Relaxed structures from a DFT study of the reaction O-H* + InCl3 → O-InCl2* + HCl (first ligand exchange) on amorphous InGaZnO4 with 6.9 OH per nm²

They can include metastable forms, forms that only their symmetry keeps from distorting, and reference structures, such as a clean host or a free molecule. Many lattices were held, and may come from another functional. Learned potentials proposed many of the starting structures, and made any amorphous part.

A slab (2 Cl, 12 Ga, 13 H, 13 In, 55 O and 12 Zn atoms), relaxed in r2SCAN+rVV10 with the first 49 atoms held:
107
Lattice="10.829 0 0 0.3179 10.7511 0 0 0 27.5" pbc="T T F"
H 6.159 1.301 6.038
H 9.985 6.903 6
O 6.706 1.677 6.732
H 1.831 8.44 6.737
O 10.09 6.826 6.95
O 8.868 9.608 7.05
H 6.772 5.285 7.134
O 2.513 8.651 7.381
H 3.297 10.146 7.561
Zn 3.717 7.121 7.902
Zn 6.086 3.032 8.03
O 6.423 4.947 7.963
O 2.601 5.678 8.016
In 7.698 0.346 8.124
Zn 0.766 6.134 8.088
Ga 9.493 8.29 8.071
O 3.888 10.652 8.162
O 5.386 7.717 8.442
O 4.489 2.702 9.114
O 0.259 7.92 9.051
O 1.716 3.176 9.243
Zn 1.709 9.127 9.236
Ga 4.83 9.322 9.173
O 7.258 2.042 9.269
In 2.622 1.39 9.402
H 9.552 5.044 9.396
O 10.501 5.272 9.447
O 6.345 10.305 9.376
O 8.415 7.617 9.45
In 3.377 4.463 9.578
In 6.727 6.307 9.645
O 9.246 10.389 9.787
O 0.994 0.127 9.881
O 3.435 8.629 10.243
In 5.629 1.426 10.6
O 8.09 4.944 10.619
O 4.987 5.459 10.582
Ga 10.218 0.599 10.681
O 9.913 2.411 10.734
Zn 8.079 2.971 10.749
In 10.23 7.105 10.838
In 7.68 9.351 10.783
In 0.573 3.853 10.89
O 3.678 0.929 11.12
O 2.184 5.177 11.183
Zn 4.381 7.154 11.381
O 6.287 7.765 11.385
O 6.467 2.804 11.964
Zn 2.419 8.977 11.968
O 0.564 8.527 11.826
O 6.612 0.083 12.006
O 10.439 5.547 12.225
O 1.473 2.358 12.29
Zn 5.715 4.6 12.251
Ga 8.703 4.994 12.442
O 8.771 8.318 12.442
O 9.992 0.345 12.531
Ga 2.867 1.225 12.819
O 3.247 7.358 12.87
Ga 7.122 7.576 13.119
Ga 10.299 9.334 13.086
O 8.919 3.331 13.205
O 7.198 5.731 13.234
In 2.192 5.49 13.265
O 2.966 10.182 13.317
In 6.415 1.223 13.636
O 4.229 4.785 13.556
In 10.725 2.098 13.68
O 4.358 1.793 13.79
O 5.929 8.559 14.095
Zn 4.039 8.575 14.162
Ga 4.624 3.431 14.646
O 0.998 4.077 14.628
O 1.237 6.661 14.783
O 10.891 9.473 14.791
O 1.528 1.323 14.876
O 6.477 2.951 15.033
Ga 8.304 3.382 14.977
Zn 1.857 10.189 15.033
O 9.332 1.903 15.329
H 1.766 7.334 15.259
O 6.38 0.195 15.515
O 8.163 8.006 15.466
O 9.1 4.91 15.588
Ga 6.667 9.095 15.726
Ga 0.197 5.434 15.804
O 2.935 8.727 15.761
Zn 10.049 8.591 16.216
In 1.877 2.799 16.277
O 3.992 3.088 16.328
Ga 8.402 6.416 16.447
H 3.523 8.841 16.529
In 5.468 1.578 16.808
O 10.178 6.797 16.897
Zn 9.668 1.103 16.977
O 5.598 8.691 17.123
O 1.234 4.627 17.196
O 6.925 6.148 17.443
H 5.824 7.799 17.44
O 9.709 10.048 17.478
O 0.522 1.842 17.672
H 6.91 5.305 17.907
Cl 3.679 0.568 18.062
Cl 7.45 2.222 18.106
H 0.852 4.616 18.08
H 1.004 1.226 18.239
H 9.371 9.861 18.358

A slab (2 Cl, 12 Ga, 13 H, 13 In, 55 O and 12 Zn atoms), relaxed in r2SCAN+rVV10 with the first 49 atoms held:
107
Lattice="10.829 0 0 0.3179 10.7511 0 0 0 27.5" pbc="T T F"
H 6.159 1.301 6.038
H 9.985 6.903 6
O 6.706 1.677 6.732
H 1.831 8.44 6.737
O 10.09 6.826 6.95
O 8.868 9.608 7.05
H 6.772 5.285 7.134
O 2.513 8.651 7.381
H 3.297 10.146 7.561
Zn 3.717 7.121 7.902
Zn 6.086 3.032 8.03
O 6.423 4.947 7.963
O 2.601 5.678 8.016
In 7.698 0.346 8.124
Zn 0.766 6.134 8.088
Ga 9.493 8.29 8.071
O 3.888 10.652 8.162
O 5.386 7.717 8.442
O 4.489 2.702 9.114
O 0.259 7.92 9.051
O 1.716 3.176 9.243
Zn 1.709 9.127 9.236
Ga 4.83 9.322 9.173
O 7.258 2.042 9.269
In 2.622 1.39 9.402
H 9.552 5.044 9.396
O 10.501 5.272 9.447
O 6.345 10.305 9.376
O 8.415 7.617 9.45
In 3.377 4.463 9.578
In 6.727 6.307 9.645
O 9.246 10.389 9.787
O 0.994 0.127 9.881
O 3.435 8.629 10.243
In 5.629 1.426 10.6
O 8.09 4.944 10.619
O 4.987 5.459 10.582
Ga 10.218 0.599 10.681
O 9.913 2.411 10.734
Zn 8.079 2.971 10.749
In 10.23 7.105 10.838
In 7.68 9.351 10.783
In 0.573 3.853 10.89
O 3.678 0.929 11.12
O 2.184 5.177 11.183
Zn 4.381 7.154 11.381
O 6.287 7.765 11.385
O 6.467 2.804 11.964
Zn 2.419 8.977 11.968
O 0.555 8.533 11.833
O 6.609 0.079 12.008
O 10.43 5.541 12.217
O 1.482 2.354 12.272
Zn 5.709 4.596 12.258
O 9.988 0.346 12.531
Ga 8.698 4.989 12.45
O 8.753 8.319 12.473
Ga 2.879 1.227 12.832
O 3.263 7.358 12.87
Ga 7.092 7.569 13.103
Ga 10.287 9.334 13.098
O 8.909 3.322 13.217
O 7.186 5.731 13.226
In 2.21 5.491 13.263
O 2.985 10.175 13.309
In 6.461 1.239 13.633
O 4.24 4.77 13.586
In 10.742 2.101 13.662
O 4.402 1.793 13.762
O 5.955 8.53 14.158
Zn 4.05 8.581 14.164
O 1.032 4.096 14.603
Ga 4.64 3.404 14.664
O 1.208 6.698 14.719
O 1.588 1.328 14.829
O 10.854 9.495 14.807
Ga 8.369 3.427 15.016
Zn 1.833 10.187 15.001
O 6.527 2.973 15.071
H 1.747 7.364 15.202
O 9.453 1.985 15.374
O 6.498 0.241 15.533
O 9.133 5.009 15.524
O 2.873 8.698 15.718
Ga 0.21 5.481 15.777
O 8.135 8.066 15.765
Ga 6.639 9.139 15.787
In 1.906 2.837 16.22
O 4.034 2.983 16.342
Zn 10.056 8.631 16.287
H 3.518 8.767 16.452
Ga 8.446 6.415 16.602
In 5.73 1.711 16.844
O 10.248 6.818 16.932
Zn 9.777 1.173 17.03
O 5.312 8.82 16.984
O 1.267 4.652 17.14
O 9.918 10.11 17.562
O 0.707 1.819 17.675
O 7.114 5.857 17.653
H 5.299 9.432 17.733
Cl 7.807 2.405 18.062
H 0.968 4.715 18.053
H 7.32 5.003 18.051
H 1.176 1.18 18.223
H 9.622 9.929 18.457
Cl 4.514 0.74 18.655

A slab (2 Cl, 12 Ga, 13 H, 13 In, 55 O and 12 Zn atoms), relaxed in r2SCAN+rVV10 with the first 49 atoms held:
107
Lattice="10.829 0 0 0.3179 10.7511 0 0 0 27.5" pbc="T T F"
H 6.159 1.301 6.038
H 9.985 6.903 6
O 6.706 1.677 6.732
H 1.832 8.44 6.737
O 10.09 6.826 6.95
O 8.868 9.608 7.05
H 6.772 5.285 7.134
O 2.513 8.651 7.381
H 3.297 10.146 7.561
Zn 3.717 7.121 7.902
Zn 6.086 3.032 8.03
O 6.423 4.947 7.963
O 2.601 5.678 8.016
In 7.698 0.346 8.124
Zn 0.766 6.134 8.088
Ga 9.493 8.29 8.071
O 3.888 10.652 8.162
O 5.386 7.717 8.442
O 4.489 2.702 9.114
O 0.259 7.92 9.051
O 1.716 3.176 9.243
Zn 1.709 9.127 9.236
Ga 4.83 9.322 9.173
O 7.258 2.042 9.269
In 2.622 1.39 9.402
H 9.552 5.044 9.396
O 10.501 5.272 9.447
O 8.415 7.617 9.45
O 6.345 10.305 9.376
In 3.377 4.463 9.578
In 6.727 6.307 9.645
O 9.246 10.39 9.787
O 0.994 0.127 9.881
O 3.435 8.628 10.243
In 5.629 1.426 10.6
O 8.09 4.944 10.619
O 4.987 5.459 10.582
Ga 10.218 0.599 10.681
O 9.913 2.411 10.734
Zn 8.079 2.971 10.749
In 10.23 7.105 10.838
In 7.68 9.351 10.783
In 0.573 3.853 10.89
O 3.678 0.929 11.12
O 2.184 5.177 11.183
Zn 4.381 7.154 11.381
O 6.286 7.765 11.385
O 6.467 2.804 11.964
Zn 2.419 8.978 11.968
O 0.55 8.523 11.883
O 6.581 0.067 11.995
O 1.542 2.358 12.125
O 10.403 5.536 12.21
Zn 5.671 4.569 12.285
Ga 8.68 4.976 12.448
O 9.953 0.348 12.535
O 8.742 8.316 12.509
Ga 2.903 1.196 12.879
O 3.305 7.318 12.894
Ga 7.075 7.526 13.072
Ga 10.274 9.341 13.116
O 8.907 3.297 13.217
O 7.169 5.703 13.22
In 2.315 5.416 13.277
O 3.069 10.104 13.321
In 10.759 2.185 13.471
In 6.566 1.273 13.618
O 4.272 4.607 13.649
O 4.463 1.653 13.912
Zn 4.072 8.589 14.167
O 6.009 8.409 14.279
O 1.622 1.314 14.465
O 1.007 4.054 14.525
O 1.289 6.623 14.743
Ga 4.755 3.264 14.783
O 10.744 9.603 14.883
O 6.628 2.952 15.033
Ga 8.43 3.418 15.044
O 7.415 0.02 15.123
H 1.82 7.334 15.178
Zn 1.874 10.269 15.188
O 9.738 2.134 15.475
O 9.152 5.042 15.494
Ga 6.977 9.188 15.644
Ga 0.249 5.374 15.724
O 2.849 8.661 15.717
Zn 9.227 0.332 15.793
In 1.571 2.551 16.115
O 8.251 7.983 16.102
O 3.665 3.201 16.308
Zn 10.272 8.463 16.406
H 3.701 4.033 16.808
Ga 8.603 6.296 16.801
O 1.567 0.648 17.023
O 10.442 6.681 17.001
O 5.66 9.541 16.969
Cl 4.688 6.214 17.142
O 0.979 4.269 17.162
H 5.628 10.475 17.212
In 3.845 8.447 17.449
O 10.097 10.15 17.431
H 0.834 0.402 17.608
H 0.572 4.361 18.029
O 7.695 5.47 18.092
H 6.769 5.742 18.127
H 9.511 10.115 18.193
Cl 3.202 9.059 19.582

A slab (2 Cl, 12 Ga, 13 H, 13 In, 55 O and 12 Zn atoms), relaxed in r2SCAN+rVV10 with the first 49 atoms held:
107
Lattice="10.829 0 0 0.3179 10.7511 0 0 0 27.5" pbc="T T F"
H 6.159 1.301 6.038
H 9.985 6.903 6
O 6.706 1.677 6.732
H 1.831 8.44 6.737
O 10.09 6.826 6.95
O 8.868 9.608 7.05
H 6.772 5.285 7.134
O 2.513 8.651 7.381
H 3.297 10.146 7.561
Zn 3.717 7.121 7.902
Zn 6.086 3.032 8.03
O 6.423 4.947 7.963
O 2.601 5.678 8.016
In 7.698 0.346 8.124
Zn 0.766 6.134 8.088
Ga 9.493 8.29 8.071
O 3.888 10.652 8.162
O 5.386 7.717 8.442
O 4.489 2.702 9.114
O 0.259 7.92 9.051
O 1.716 3.176 9.243
Zn 1.709 9.127 9.236
Ga 4.83 9.322 9.173
O 7.258 2.042 9.269
In 2.622 1.39 9.402
H 9.552 5.044 9.396
O 10.501 5.272 9.447
O 6.345 10.305 9.376
O 8.415 7.617 9.45
In 3.377 4.463 9.578
In 6.727 6.307 9.645
O 9.246 10.389 9.787
O 0.994 0.127 9.881
O 3.435 8.629 10.243
In 5.629 1.426 10.6
O 8.09 4.944 10.619
O 4.987 5.459 10.582
Ga 10.218 0.599 10.681
O 9.913 2.411 10.734
Zn 8.079 2.971 10.749
In 10.23 7.105 10.838
In 7.68 9.351 10.783
In 0.573 3.853 10.89
O 3.678 0.929 11.12
O 2.184 5.177 11.183
Zn 4.381 7.154 11.381
O 6.287 7.765 11.385
O 6.467 2.804 11.964
Zn 2.419 8.977 11.968
O 0.561 8.507 11.89
O 6.583 0.072 11.986
O 1.541 2.357 12.126
O 10.402 5.528 12.215
Zn 5.658 4.574 12.299
Ga 8.679 4.961 12.447
O 9.963 0.344 12.531
O 8.763 8.315 12.462
Ga 2.9 1.193 12.88
O 3.302 7.317 12.904
Ga 7.111 7.522 13.071
Ga 10.282 9.337 13.113
O 8.899 3.272 13.21
O 7.173 5.696 13.222
In 2.289 5.429 13.283
O 3.046 10.103 13.339
In 10.762 2.173 13.467
In 6.557 1.302 13.59
O 4.254 4.616 13.672
O 4.458 1.657 13.899
O 5.995 8.465 14.19
Zn 4.079 8.603 14.173
O 1.648 1.339 14.479
O 0.97 4.065 14.537
Ga 4.726 3.254 14.792
O 1.268 6.621 14.784
O 10.794 9.634 14.868
O 6.602 2.958 15.035
Ga 8.408 3.365 15.029
O 7.461 0.094 15.066
H 1.814 7.315 15.227
Zn 1.885 10.298 15.219
O 9.758 2.132 15.484
O 9.124 4.968 15.514
O 8.385 7.95 15.531
Ga 7.078 9.222 15.469
O 2.842 8.642 15.715
Zn 9.26 0.332 15.809
Ga 0.209 5.372 15.752
In 1.501 2.571 16.124
O 3.625 3.196 16.312
Zn 10.289 8.432 16.312
Ga 8.482 6.376 16.549
H 3.183 8.549 16.616
H 3.69 3.971 16.886
O 1.412 0.674 17.026
O 10.306 6.673 16.985
O 5.953 9.267 16.973
O 0.986 4.31 17.186
O 9.945 10.045 17.415
O 7.037 6.081 17.54
H 5.995 10.104 17.453
H 0.685 0.424 17.615
H 0.602 4.424 18.061
H 9.312 9.943 18.137
In 6.084 7.608 18.397
Cl 3.786 7.179 18.666
Cl 7.37 8.922 19.886
